Relaxed structures: amorphous Ni82La12P6

A learned potential made each cell by melting and quenching, and DFT then relaxed it at 0 K.

A cell of the glass, with its volume free (12 La, 82 Ni and 6 P atoms), relaxed in r2SCAN:
100
Lattice="11.0356 0 0 0 11.0356 0 0 0 11.0356" pbc="T T T"
Ni 6.337 7.079 0.265
Ni 9.261 1.605 0.389
Ni 10.263 7.399 0.355
Ni 10.866 3.462 0.515
La 5.856 2.445 0.583
Ni 7.626 0.041 0.684
Ni 2.158 2.529 0.869
La 1.836 5.715 0.859
Ni 4.862 5.472 1.12
Ni 4.264 10.346 1.118
Ni 1.878 11.002 1.054
P 9.655 5.258 1.302
Ni 7.385 5.19 1.429
Ni 6.342 9.204 1.353
Ni 0.998 8.486 1.541
Ni 8.221 7.401 1.863
Ni 3.744 8.123 1.866
Ni 0.238 1.609 2.028
La 9.764 9.95 1.987
Ni 3.73 1.318 2.269
Ni 3.706 3.784 2.301
Ni 6.03 0.396 2.394
Ni 5.835 7.229 2.609
Ni 10.527 6.775 2.678
La 8.578 2.393 2.869
Ni 10.873 4.085 2.859
Ni 5.938 4.835 3.154
Ni 3.84 6.022 3.226
Ni 1.958 2.538 3.313
Ni 5.48 2.567 3.345
Ni 1.721 7.17 3.322
Ni 8.657 5.336 3.473
Ni 7.46 8.887 3.49
Ni 5.206 9.587 3.498
La 2.124 10.476 3.588
Ni 1.917 4.805 3.827
Ni 7.455 11.033 4.227
Ni 3.665 8.1 4.313
Ni 0.011 1.618 4.406
Ni 9.029 7.525 4.476
Ni 4.463 0.721 4.711
Ni 9.771 10.729 4.71
Ni 11.024 5.755 4.846
P 6.458 1.703 5.009
Ni 7.213 3.811 4.96
Ni 9.77 3.753 5.07
La 6.173 6.997 5.211
P 0.864 3.427 5.296
Ni 2.546 6.397 5.425
La 4.12 3.869 5.459
La 0.3 8.388 5.536
P 4.518 9.738 5.633
Ni 2.294 1.724 5.672
Ni 8.149 9.444 5.812
Ni 8.695 5.685 5.908
Ni 0.522 0.171 6.287
Ni 6.258 10.912 6.34
Ni 2.761 10.601 6.582
Ni 3.35 8.261 6.688
La 9.026 1.527 6.807
Ni 1.581 4.741 6.848
Ni 6.422 2.519 7.006
P 7.256 4.594 7.002
Ni 9.014 7.72 7.045
Ni 4.279 1.358 7.108
Ni 0.841 2.478 7.463
Ni 3.687 6.045 7.496
Ni 9.94 9.908 7.51
Ni 1.5 7.015 7.574
Ni 4.834 9.713 7.985
Ni 3.173 3.384 8.141
Ni 5.425 4.693 8.137
Ni 1.268 9.405 8.087
Ni 7.692 10.031 8.249
P 5.986 0.568 8.403
La 10.225 5.21 8.457
La 6.632 7.413 8.533
Ni 0.216 0.493 8.603
Ni 7.696 3.592 8.819
Ni 3.166 7.976 8.978
Ni 5.258 2.54 9.067
Ni 2.196 5.416 9.166
Ni 9.761 8.307 9.227
Ni 9.984 2.496 9.352
La 3.001 0.498 9.499
Ni 7.632 1.365 9.587
Ni 1.354 3.236 9.692
Ni 0.951 7.586 9.778
Ni 4.409 6.209 9.928
Ni 9.355 10.772 9.898
Ni 6.102 10.32 10.144
Ni 6.353 4.858 10.33
Ni 3.71 3.927 10.401
Ni 0.375 9.777 10.47
Ni 8.438 6.286 10.571
Ni 4.718 8.555 10.606
Ni 0.416 1.235 10.761
Ni 8.067 8.796 10.757
Ni 8.604 3.86 10.909
Ni 2.545 8.988 10.987

A cell of the glass, with its volume free (12 La, 82 Ni and 6 P atoms), relaxed in r2SCAN:
100
Lattice="11.0256 0 0 0 11.0256 0 0 0 11.0256" pbc="T T T"
Ni 8.125 5.668 0.078
La 3.303 1.085 0.247
Ni 7.696 3.294 0.246
Ni 5.711 4.704 0.377
Ni 6.859 1.025 0.513
P 9.382 7.517 0.558
P 6.066 10.071 0.587
Ni 9.195 1.527 0.905
Ni 9.914 4.125 0.93
Ni 0.287 0.061 0.952
Ni 2.117 9.448 0.953
P 0.193 2.316 1.242
La 3.044 6.733 1.173
Ni 3.604 3.961 1.293
Ni 7.341 8.272 1.396
Ni 0.071 6.357 1.629
Ni 5.715 2.775 1.736
P 6.69 5.987 1.768
Ni 4.536 9.319 1.848
Ni 1.256 4.063 2.083
Ni 10.338 8.77 2.113
Ni 7.693 10.482 2.152
Ni 8.724 6.547 2.386
Ni 7.815 4.186 2.548
Ni 5.505 0.475 2.575
Ni 7.677 1.787 2.652
Ni 5.418 7.356 2.765
Ni 9.771 0.105 2.903
P 0.846 10.175 2.9
Ni 2.988 10.7 2.851
Ni 1.046 1.345 2.976
Ni 9.887 2.526 3.006
Ni 5.188 4.907 2.982
Ni 10.05 4.846 3.299
Ni 1.464 8.074 3.276
P 0.955 5.875 3.63
Ni 8.463 8.766 3.6
La 3.523 2.319 3.739
Ni 6.149 9.363 3.702
Ni 2.894 4.982 3.82
Ni 6.305 3.048 4.083
Ni 3.741 8.744 4.063
Ni 10.236 7.167 4.213
Ni 0.836 3.51 4.32
Ni 4.314 6.593 4.637
Ni 10.494 9.474 4.575
Ni 4.484 10.861 4.811
Ni 8.906 3.489 4.912
La 7.341 6.093 4.888
Ni 1.821 10.347 4.899
La 7.434 0.491 5.122
Ni 4.936 4.475 5.442
Ni 10.814 5.201 5.584
La 10.98 1.384 5.658
Ni 5.483 8.657 5.844
Ni 8.042 8.871 5.898
Ni 4.986 2.131 6.131
Ni 7.021 3.308 6.233
La 1.677 7.465 6.268
Ni 3.35 9.524 6.424
Ni 2.898 0.874 6.518
Ni 9.679 7.146 6.6
Ni 10.141 9.636 6.845
La 2.625 4.007 6.924
Ni 4.714 6.516 6.863
Ni 9.043 4.59 7.03
Ni 5.017 0.002 7.165
Ni 8.782 2.323 7.395
Ni 6.866 7.253 7.354
Ni 1.295 10.21 7.424
Ni 8.334 11.011 7.744
Ni 6.594 9.55 7.76
Ni 6.551 1.588 7.954
Ni 10.926 3.127 7.993
Ni 10.923 5.569 7.97
Ni 10.502 0.619 8.193
Ni 8.628 8.534 8.192
Ni 4.465 8.564 8.196
Ni 4.136 1.937 8.447
Ni 1.658 1.502 8.475
La 6.389 4.458 8.479
Ni 10.95 8.156 8.561
Ni 8.662 6.267 8.694
Ni 3.274 10.695 8.673
Ni 3.664 6.339 8.879
Ni 1.471 6.558 9.364
Ni 2.325 8.63 9.385
Ni 9.291 4.007 9.529
Ni 5.778 11.023 9.549
Ni 8.232 1.75 9.597
Ni 3.991 4.193 9.843
Ni 1.041 10.514 9.814
La 6.156 7.532 10.041
Ni 10.849 1.781 10.156
Ni 5.633 2.477 10.221
La 1.402 4.073 10.216
Ni 10.374 6.113 10.272
La 9.037 10.17 10.372
Ni 4.165 9.453 10.528
Ni 0.369 8.274 10.886

A cell of the glass, with its volume free (12 La, 82 Ni and 6 P atoms), relaxed in r2SCAN:
100
Lattice="11.0025 0 0 0 11.0025 0 0 0 11.0025" pbc="T T T"
Ni 9.461 4.437 0.093
Ni 6.304 8.346 0.184
Ni 10.659 2.317 0.366
Ni 4.581 6.54 0.424
P 4.241 8.826 0.443
Ni 4.476 0.356 0.719
Ni 5.833 2.607 0.696
Ni 6.509 4.901 0.838
P 9.928 9.684 0.808
La 2.653 2.637 0.888
Ni 8.283 2.677 1.094
Ni 0.67 8.28 1.142
Ni 0.57 4.429 1.238
La 8.474 6.93 1.522
Ni 2.281 6.28 1.575
Ni 4.244 4.551 1.699
Ni 9.496 0.65 1.756
Ni 7.89 9.7 1.808
Ni 2.929 9.13 2.14
Ni 6.939 1.011 2.163
Ni 5.398 9.745 2.217
Ni 9.464 4.296 2.479
Ni 0.081 6.34 2.587
Ni 4.617 2.121 2.677
Ni 0.227 2.621 2.739
Ni 10.361 9.206 2.84
Ni 2.127 4.368 3.084
La 4.507 6.945 3.24
P 1.332 8.075 3.191
Ni 3.632 0.087 3.329
La 6.825 4.093 3.276
Ni 8.973 2.128 3.568
P 6.845 9.071 3.672
La 0.726 0.141 3.902
Ni 8.529 10.77 3.94
Ni 2.635 2.205 4.195
Ni 4.177 4.103 4.186
Ni 11 4.599 4.15
Ni 9.266 6.101 4.184
Ni 8.814 8.392 4.196
Ni 1.699 6.335 4.452
Ni 2.691 8.93 4.696
La 6.09 0.961 4.785
Ni 7.04 6.939 4.766
Ni 4.984 9.579 4.825
Ni 0.097 8.103 5.042
Ni 10.863 2.516 5.132
Ni 1.767 4.098 5.485
Ni 3.226 0.285 5.656
Ni 8.866 1.261 5.809
Ni 5.723 5.336 5.849
Ni 3.422 5.672 5.912
Ni 7.274 9.077 5.853
Ni 4.865 7.564 6.033
La 8.639 4.124 6.139
Ni 9.705 9.908 6.061
Ni 9.115 7.293 6.23
Ni 0.189 5.82 6.382
Ni 1.277 9.839 6.472
Ni 1.887 2.08 6.601
Ni 2.067 7.478 6.59
Ni 0.036 0.858 6.761
La 4.339 3.083 6.848
Ni 3.622 9.393 6.99
Ni 7.26 0.019 7.127
Ni 6.956 6.926 7.236
Ni 0.044 3.42 7.441
Ni 10.902 8.114 7.473
Ni 4.929 0.345 7.694
Ni 5.859 9.17 7.698
Ni 1.983 4.71 7.781
Ni 7.419 2.266 7.916
Ni 6.47 4.582 8.027
Ni 8.649 9.051 7.992
Ni 2.42 0.298 8.116
Ni 9.202 0.704 8.108
Ni 10.983 10.276 8.434
La 4.195 6.726 8.581
Ni 1.938 8.866 8.596
Ni 1.189 6.604 8.8
La 9.338 6.022 8.884
Ni 0.508 1.672 9.038
Ni 2.687 2.809 9.135
P 7.008 8.107 9.141
Ni 5.457 2.482 9.158
Ni 9.427 2.784 9.259
Ni 4.087 9.795 9.505
P 3.97 1.021 9.598
Ni 0.535 4.042 9.783
Ni 6.608 6.12 9.871
Ni 10.867 8.44 9.924
Ni 7.362 3.672 10.007
La 7.019 0.275 10.21
Ni 4.81 4.381 10.246
Ni 9.932 0.309 10.347
Ni 2.553 5.18 10.39
Ni 8.565 8.945 10.38
Ni 2.46 7.761 10.671
Ni 0.317 6.262 10.949
La 1.629 10.651 10.963

A cell of the glass, with its volume free (12 La, 82 Ni and 6 P atoms), relaxed in r2SCAN:
100
Lattice="11.0732 0 0 0 11.0732 0 0 0 11.0732" pbc="T T T"
Ni 6.963 0.999 0.116
Ni 10.937 1.619 0.138
La 7.852 9.041 0.238
Ni 5.749 3.128 0.297
Ni 1.336 3.378 0.535
Ni 10.56 10.301 0.5
Ni 10.618 7.852 0.725
P 8.917 0.657 1.118
Ni 10.974 5.434 1.059
La 2.204 11.002 1.14
Ni 3.464 2.622 1.215
Ni 4.736 5.059 1.207
Ni 2.408 5.334 1.159
Ni 5.018 0.826 1.481
Ni 8.686 6.426 1.567
Ni 1.777 7.645 1.616
Ni 5.474 9.528 1.602
Ni 7 4.733 1.772
Ni 6.201 6.968 1.908
Ni 7.806 2.325 2.073
P 0.011 3.511 2.18
Ni 10.319 1.527 2.526
Ni 5.485 2.987 2.54
Ni 0.405 9.164 2.639
Ni 9.342 10.183 2.623
Ni 9.264 4.311 2.84
Ni 3.604 6.57 2.768
Ni 1.683 2.415 2.893
Ni 3.424 4.074 3.085
Ni 7.432 8.561 3.09
Ni 9.634 7.797 3.185
Ni 3.811 1.599 3.384
Ni 4.049 10.44 3.355
Ni 4.999 8.284 3.497
La 6.75 0.305 3.721
Ni 5.4 5.373 3.669
Ni 2.484 8.6 3.732
Ni 7.813 6.085 3.776
Ni 7.198 3.697 3.89
La 0.958 5.998 3.887
Ni 9.025 2.203 4.364
Ni 0.137 3.213 4.563
Ni 8.982 9.465 4.821
La 0.681 0.163 4.929
Ni 5.145 2.974 4.889
Ni 0.128 8.55 4.96
Ni 2.667 2.302 5.218
Ni 8.928 4.48 5.244
Ni 3.875 7.007 5.171
Ni 3.587 4.677 5.298
Ni 9.462 6.866 5.401
Ni 4.018 9.414 5.425
Ni 4.516 0.713 5.561
Ni 6.463 4.92 5.705
La 6.777 7.924 5.907
Ni 8.52 0.453 5.958
Ni 7.366 2.724 6.052
P 1.65 3.865 6.186
Ni 2.142 8.307 6.183
Ni 10.901 4.962 6.322
Ni 9.909 2.577 6.574
P 6.462 0.942 6.797
Ni 2.322 5.902 6.856
Ni 0.203 7.152 6.914
Ni 4.826 5.802 7.015
Ni 9.545 8.764 6.998
Ni 5.574 10.116 6.979
Ni 1.179 2.033 7.38
Ni 4.162 8.01 7.532
Ni 10.197 0.229 7.56
La 4.313 3.097 7.725
Ni 0.633 9.424 7.722
La 8.221 5.04 7.91
Ni 7.949 10.222 8.038
Ni 8.259 1.705 8.097
La 3.104 10.645 8.228
Ni 1.956 7.629 8.497
Ni 5.943 6.886 8.754
Ni 10.479 2.218 8.916
Ni 8.133 7.851 8.856
Ni 6.202 0.524 8.953
Ni 3.552 5.926 8.992
La 0.776 4.607 9.067
Ni 10.608 7.423 9.116
Ni 5.895 9.168 9.067
Ni 6.622 2.83 9.298
Ni 9.892 9.582 9.262
Ni 0.547 0.161 9.444
Ni 1.98 2.018 9.786
Ni 5.535 4.873 9.85
Ni 9.059 0.546 9.973
Ni 1.047 9.026 10.233
Ni 4.317 1.543 10.29
Ni 3.433 3.964 10.42
P 9.408 6.395 10.541
Ni 1.381 6.7 10.585
P 5.188 10.592 10.691
Ni 7.194 6.206 10.755
La 8.81 3.508 11.013
La 4.082 7.68 10.989

A cell of the glass, with its volume free (12 La, 82 Ni and 6 P atoms), relaxed in r2SCAN:
100
Lattice="11.0561 0 0 0 11.0561 0 0 0 11.0561" pbc="T T T"
La 3.152 10.143 0.026
Ni 9.361 5.538 0.065
P 7.529 0.189 0.175
Ni 0.946 5.403 0.422
Ni 5.568 3.665 0.685
Ni 4.002 1.77 0.857
Ni 0.603 10.982 0.882
Ni 3.101 4.104 1.028
Ni 6.782 5.753 0.968
La 10.628 8.308 1.007
Ni 7.277 7.999 1.304
P 10.313 4.224 1.504
Ni 6.717 1.723 1.66
Ni 8.149 3.863 1.708
Ni 1.905 1.495 1.915
La 3.709 6.789 2.075
La 9.538 0.748 2.384
Ni 1.095 3.565 2.433
La 5.854 9.963 2.358
Ni 0.397 5.82 2.716
Ni 3.458 0.162 2.836
Ni 6.141 4.512 2.86
Ni 6.27 6.818 3.184
Ni 1.262 10.389 3.158
Ni 1.367 7.884 3.307
Ni 9.945 3.185 3.546
Ni 8.058 8.401 3.483
La 8.921 5.886 3.62
La 4.192 2.741 3.671
Ni 7.516 2.854 3.739
Ni 2.37 5.094 3.73
Ni 10.369 8.988 3.762
Ni 0.973 1.752 4.07
Ni 6.879 0.647 4.152
Ni 3.28 9.328 4.182
Ni 4.569 5.53 4.585
Ni 4.932 7.851 4.827
Ni 8.632 10.172 4.759
Ni 4.745 0.071 4.869
Ni 0.517 3.993 4.996
Ni 8.9 1.418 5.086
Ni 0.663 6.366 5.077
Ni 2.813 7.127 5.142
Ni 6.517 9.425 5.128
Ni 10.853 10.997 5.071
Ni 6.589 4.615 5.221
Ni 1.224 9.056 5.286
Ni 7.051 7.1 5.441
Ni 2.307 0.176 5.454
Ni 8.804 3.653 5.73
Ni 6.482 2.318 5.804
Ni 2.334 2.567 5.877
Ni 2.609 4.911 6.031
Ni 10.867 2.033 6.264
La 10.074 8.036 6.533
Ni 6.64 0.124 6.614
Ni 4.648 3.564 6.599
P 8.042 5.619 6.601
Ni 4.481 9.577 6.565
Ni 10.286 5.292 6.666
Ni 4.075 1.112 6.877
Ni 9.171 10.843 6.895
Ni 2.544 8.391 7.08
Ni 0.599 10.406 7.231
Ni 8.183 1.866 7.369
Ni 1.002 3.858 7.511
La 4.642 6.221 7.521
Ni 1.363 6.364 7.539
Ni 6.918 4.036 7.625
Ni 1.616 1.409 7.83
P 3.018 3.165 7.976
Ni 9.749 3.431 7.961
La 7.136 8.587 8.029
Ni 2.819 10.439 8.138
Ni 5.971 1.898 8.18
Ni 10.267 1.174 8.457
Ni 5.208 10.755 8.548
Ni 8.588 5.619 8.665
Ni 4.233 8.638 8.937
Ni 1.176 8.684 8.949
Ni 9.964 9.768 8.871
Ni 7.727 0.191 9.001
Ni 10.855 5.096 9.157
Ni 3.619 1.384 9.288
Ni 4.675 3.506 9.392
Ni 2.463 4.852 9.374
Ni 9.994 7.434 9.507
Ni 0.861 10.94 9.6
Ni 6.39 5.253 9.679
P 1.026 6.704 9.719
La 8.119 3.019 10.179
Ni 3.022 7.083 10.269
Ni 7.765 7.112 10.304
Ni 5.718 1.152 10.477
La 1.049 2.622 10.491
Ni 6.084 9.594 10.49
Ni 9.714 0.311 10.617
P 4.349 5.274 10.622
Ni 5.395 7.302 10.692
Ni 8.474 9.316 10.681

A cell of the glass, with its volume free (12 La, 82 Ni and 6 P atoms), relaxed in r2SCAN:
100
Lattice="11.0954 0 0 0 11.0954 0 0 0 11.0954" pbc="T T T"
Ni 4.32 1.556 0.002
Ni 6.805 1.871 0.096
La 10.174 5.194 0.08
Ni 4.867 6.509 0.15
Ni 0.213 7.671 0.269
Ni 9.121 2.489 0.537
Ni 8.376 0.249 0.795
Ni 7.132 9.336 0.808
P 2.373 1.133 0.913
La 2.76 4.165 0.896
Ni 0.44 2.199 0.993
Ni 7.276 3.996 1.145
Ni 2.031 8.723 1.492
Ni 9.42 9.16 1.484
Ni 5.94 0.27 1.61
Ni 5.397 2.714 1.828
Ni 5.236 5.162 1.959
Ni 1.703 6.495 2.099
Ni 4.079 7.444 2.21
Ni 1.424 10.901 2.237
La 7.57 6.866 2.395
Ni 7.631 1.896 2.477
Ni 3.805 1.122 2.576
P 0.105 3.656 2.58
Ni 9.032 3.82 2.708
Ni 0.021 8.177 2.685
Ni 5.732 9.221 2.76
Ni 7.863 10.36 2.825
Ni 3.548 9.854 2.903
Ni 1.791 2.227 3.015
Ni 10.712 5.797 3.151
Ni 6.622 3.932 3.498
P 3.323 5.893 3.535
La 10.094 0.783 3.64
Ni 4.033 3.754 3.56
P 1.574 9.242 3.803
Ni 1.636 4.561 3.928
Ni 5.295 5.714 4.408
P 7.167 9.172 4.43
Ni 2.187 0.162 4.465
Ni 8.755 5.459 4.488
Ni 1.599 7.092 4.487
La 5.913 0.863 4.632
Ni 10.468 3.641 4.65
Ni 8.133 2.96 4.912
Ni 3.367 2.153 5.077
Ni 1.099 2.21 5.254
Ni 7.047 7.214 5.342
La 9.979 8.267 5.274
La 4.253 8.449 5.324
Ni 5.304 3.552 5.63
Ni 0.002 5.732 5.64
Ni 7.04 4.921 5.912
Ni 1.632 9.367 6.029
Ni 0.468 0.294 6.32
Ni 3.22 0.171 6.522
Ni 9.564 1.938 6.473
Ni 9.266 4.4 6.514
Ni 7.141 9.529 6.507
La 2.799 4.839 6.64
Ni 9.278 10.751 6.738
Ni 5.321 6.24 6.812
Ni 0.279 3.422 6.973
Ni 4.672 1.927 7.112
Ni 7.342 0.839 7.156
Ni 1.152 7.421 7.268
Ni 7.543 3.1 7.426
Ni 2.071 1.969 7.539
Ni 5.386 10.702 7.585
Ni 10.896 5.517 7.941
Ni 3.43 9.392 7.941
Ni 10.902 9.525 7.855
La 8.125 6.491 8.045
Ni 5.617 8.337 8.041
Ni 5.506 4.062 8.058
Ni 10.737 1.005 8.37
Ni 1.664 10.786 8.367
Ni 3.497 7.191 8.483
Ni 9.711 3.563 8.638
Ni 3.753 0.607 8.884
Ni 5.967 1.87 9.048
Ni 3.654 2.914 9.136
Ni 5.512 6.123 9.105
Ni 10.527 7.615 9.1
Ni 1.201 3.824 9.169
La 7.903 10.157 9.248
Ni 1.654 8.557 9.343
Ni 8.542 1.625 9.419
Ni 1.369 6.217 9.411
Ni 3.439 5.137 9.577
Ni 7.577 3.769 9.779
Ni 1.766 1.592 9.976
P 10.723 2.329 10.082
Ni 6.479 7.931 10.219
Ni 5.387 4 10.616
Ni 7.17 5.824 10.828
Ni 8.803 7.779 10.779
La 4.169 9.666 10.871
La 0.005 10.421 10.872
Ni 2.673 7.098 11.053
